Relaxed structures from a DFT study of interstitial Zn in SiGe (F-43m)

They can include metastable forms and reference structures, such as a clean host or a free molecule. Learned potentials proposed many of the starting structures, and made any amorphous part.

A periodic cell (Ge108Si108Zn), relaxed in HSE06:
217
Lattice="-0.0001 0 -16.6403 16.6402 0 0.0001 0 -16.6402 0" pbc="T T T"
Ge 13.916 -13.916 -16.592
Ge 0.008 -11.096 -16.633
Ge 5.539 -11.091 -16.633
Ge 11.094 -11.094 -16.586
Ge 8.272 -8.271 -16.592
Ge 5.537 -5.537 -16.638
Ge 11.091 -5.539 -16.633
Ge 0.011 -0.011 -16.638
Ge 11.096 -0.008 -16.633
Si 1.389 -15.255 -15.253
Si 6.933 -15.254 -15.254
Si 4.158 -6.932 -15.253
Si 15.254 -6.933 -15.254
Si 1.387 -4.16 -15.253
Si 6.932 -4.158 -15.253
Si 4.16 -1.387 -15.253
Si 15.255 -1.389 -15.253
Si 12.482 -15.272 -15.235
Si 4.157 -12.481 -15.249
Si 9.697 -12.49 -15.23
Si 15.272 -12.481 -15.235
Si 1.39 -9.707 -15.249
Si 6.915 -9.706 -15.235
Si 12.491 -9.697 -15.23
Si 9.706 -6.915 -15.235
Si 12.481 -4.157 -15.249
Si 9.707 -1.39 -15.249
Ge 0.011 -13.87 -13.857
Ge 5.547 -13.868 -13.867
Ge 11.097 -13.875 -13.86
Ge 2.774 -11.094 -13.863
Ge 8.312 -11.091 -13.86
Ge 13.875 -11.096 -13.86
Ge 0.001 -8.32 -13.867
Ge 5.537 -8.317 -13.857
Ge 11.091 -8.312 -13.86
Ge 2.773 -5.546 -13.867
Ge 8.317 -5.537 -13.857
Ge 13.868 -5.547 -13.867
Ge 0.001 -2.775 -13.867
Ge 5.546 -2.772 -13.867
Ge 11.094 -2.774 -13.863
Ge 2.775 -0.001 -13.867
Ge 8.32 -0.001 -13.867
Ge 13.87 -0.011 -13.857
Si 4.16 -15.254 -12.481
Si 9.707 -15.259 -12.478
Si 15.255 -15.255 -12.478
Si 1.392 -12.481 -12.476
Si 6.929 -12.481 -12.478
Si 12.481 -12.481 -12.479
Si 4.155 -9.706 -12.476
Si 9.706 -9.706 -12.479
Si 15.259 -9.707 -12.478
Si 1.387 -6.933 -12.481
Si 6.932 -6.932 -12.478
Si 12.481 -6.929 -12.478
Si 4.16 -4.16 -12.481
Si 9.707 -4.155 -12.476
Si 15.255 -4.16 -12.48
Si 1.387 -1.387 -12.481
Si 6.933 -1.387 -12.481
Si 12.481 -1.392 -12.476
Ge 2.774 -13.868 -11.094
Ge 8.319 -13.868 -11.095
Ge 13.868 -13.868 -11.093
Ge 0.005 -11.094 -11.094
Ge 5.543 -11.094 -11.094
Ge 11.094 -11.094 -11.094
Ge 2.774 -8.319 -11.094
Ge 8.319 -8.319 -11.093
Ge 13.868 -8.319 -11.095
Ge 0.001 -5.546 -11.095
Ge 5.546 -5.546 -11.093
Ge 11.094 -5.542 -11.094
Ge 2.774 -2.774 -11.094
Ge 8.319 -2.774 -11.094
Ge 13.868 -2.774 -11.094
Ge 0.001 -0.001 -11.093
Ge 5.546 -0.001 -11.095
Ge 11.094 -0.005 -11.094
Si 1.387 -15.254 -9.707
Si 6.932 -15.255 -9.71
Si 12.481 -15.259 -9.71
Si 4.156 -12.481 -9.712
Si 9.706 -12.481 -9.709
Si 15.259 -12.481 -9.71
Si 1.392 -9.706 -9.712
Si 6.929 -9.707 -9.71
Si 12.481 -9.706 -9.709
Si 4.16 -6.933 -9.707
Si 9.707 -6.929 -9.71
Si 15.255 -6.932 -9.71
Si 1.387 -4.16 -9.708
Si 6.933 -4.16 -9.707
Si 12.481 -4.155 -9.712
Si 4.16 -1.387 -9.707
Si 9.707 -1.392 -9.712
Si 15.255 -1.387 -9.707
Ge 0.001 -13.868 -8.321
Ge 5.537 -13.87 -8.331
Ge 11.091 -13.875 -8.328
Ge 2.774 -11.094 -8.325
Ge 8.312 -11.096 -8.328
Ge 13.875 -11.091 -8.328
Ge 0.011 -8.317 -8.331
Ge 5.547 -8.32 -8.321
Ge 11.097 -8.312 -8.328
Ge 2.775 -5.546 -8.321
Ge 8.32 -5.547 -8.321
Ge 13.87 -5.537 -8.331
Ge 0.001 -2.772 -8.321
Ge 5.546 -2.775 -8.321
Ge 11.094 -2.774 -8.325
Ge 2.773 -0.001 -8.321
Ge 8.317 -0.011 -8.331
Ge 13.868 -0.001 -8.321
Si 9.706 -15.272 -6.953
Si 6.915 -12.482 -6.953
Si 12.491 -12.49 -6.958
Si 9.697 -9.697 -6.958
Si 15.273 -9.706 -6.952
Si 12.482 -6.915 -6.952
Si 4.158 -15.255 -6.935
Si 15.254 -15.254 -6.934
Si 1.39 -12.481 -6.939
Si 4.157 -9.707 -6.939
Si 1.389 -6.932 -6.935
Si 6.934 -6.933 -6.934
Si 4.16 -4.16 -6.935
Si 9.707 -4.157 -6.939
Si 15.255 -4.158 -6.935
Si 1.387 -1.387 -6.935
Si 6.932 -1.389 -6.935
Si 12.481 -1.39 -6.939
Ge 8.271 -13.916 -5.596
Ge 0.008 -11.091 -5.555
Ge 5.539 -11.096 -5.555
Ge 11.094 -11.094 -5.602
Ge 13.916 -8.271 -5.596
Ge 0.011 -5.537 -5.55
Ge 11.097 -5.539 -5.555
Ge 5.537 -0.011 -5.55
Ge 11.091 -0.008 -5.555
Ge 2.772 -13.868 -5.548
Ge 13.867 -13.867 -5.547
Ge 2.775 -8.319 -5.548
Ge 8.32 -8.32 -5.547
Ge 5.547 -5.547 -5.548
Ge 2.774 -2.774 -5.549
Ge 8.319 -2.775 -5.548
Ge 13.868 -2.772 -5.548
Ge 0.001 -0.001 -5.548
Si 1.39 -15.259 -4.161
Si 6.915 -15.272 -4.162
Si 12.491 -15.277 -4.171
Si 4.159 -12.481 -4.161
Si 9.661 -12.526 -4.207
Si 15.278 -12.49 -4.171
Si 1.389 -9.706 -4.161
Si 6.91 -9.697 -4.171
Si 12.526 -9.661 -4.206
Si 4.157 -6.929 -4.161
Si 9.697 -6.91 -4.171
Si 15.273 -6.915 -4.162
Si 1.392 -4.155 -4.161
Si 6.929 -4.157 -4.161
Si 12.481 -4.159 -4.161
Si 4.156 -1.392 -4.161
Si 9.706 -1.388 -4.161
Si 15.259 -1.39 -4.161
Ge 0.008 -13.875 -2.771
Ge 5.539 -13.875 -2.777
Ge 11.094 -13.921 -2.774
Ge 2.774 -11.094 -2.774
Ge 8.266 -11.094 -2.774
Zn 11.094 -11.094 -2.774
Ge 13.922 -11.094 -2.774
Ge 0.008 -8.312 -2.777
Ge 5.539 -8.312 -2.771
Ge 11.094 -8.266 -2.774
Ge 2.774 -5.542 -2.774
Ge 8.312 -5.539 -2.771
Ge 13.875 -5.539 -2.777
Ge 0.005 -2.774 -2.774
Ge 5.543 -2.774 -2.774
Ge 11.094 -2.774 -2.774
Ge 2.774 -0.005 -2.774
Ge 8.313 -0.008 -2.777
Ge 13.875 -0.008 -2.771
Si 4.157 -15.259 -1.387
Si 9.697 -15.277 -1.377
Si 15.273 -15.272 -1.386
Si 1.389 -12.481 -1.386
Si 6.91 -12.49 -1.377
Si 4.159 -9.706 -1.386
Si 15.278 -9.697 -1.377
Si 1.39 -6.929 -1.387
Si 6.915 -6.915 -1.386
Si 12.491 -6.91 -1.377
Si 4.156 -4.155 -1.387
Si 9.706 -4.159 -1.386
Si 15.259 -4.157 -1.387
Si 1.392 -1.392 -1.387
Si 6.929 -1.39 -1.387
Si 12.481 -1.388 -1.386
Si 12.527 -12.526 -1.341
Si 9.661 -9.661 -1.341
Ge 2.775 -13.868 0.001
Ge 8.32 -13.867 0
Ge 2.772 -8.319 0
Ge 13.867 -8.32 0
Ge 0.001 -5.547 0
Ge 2.774 -2.774 0.001
Ge 8.32 -2.772 0.001
Ge 13.868 -2.775 0.001
Ge 5.547 -0.001 0
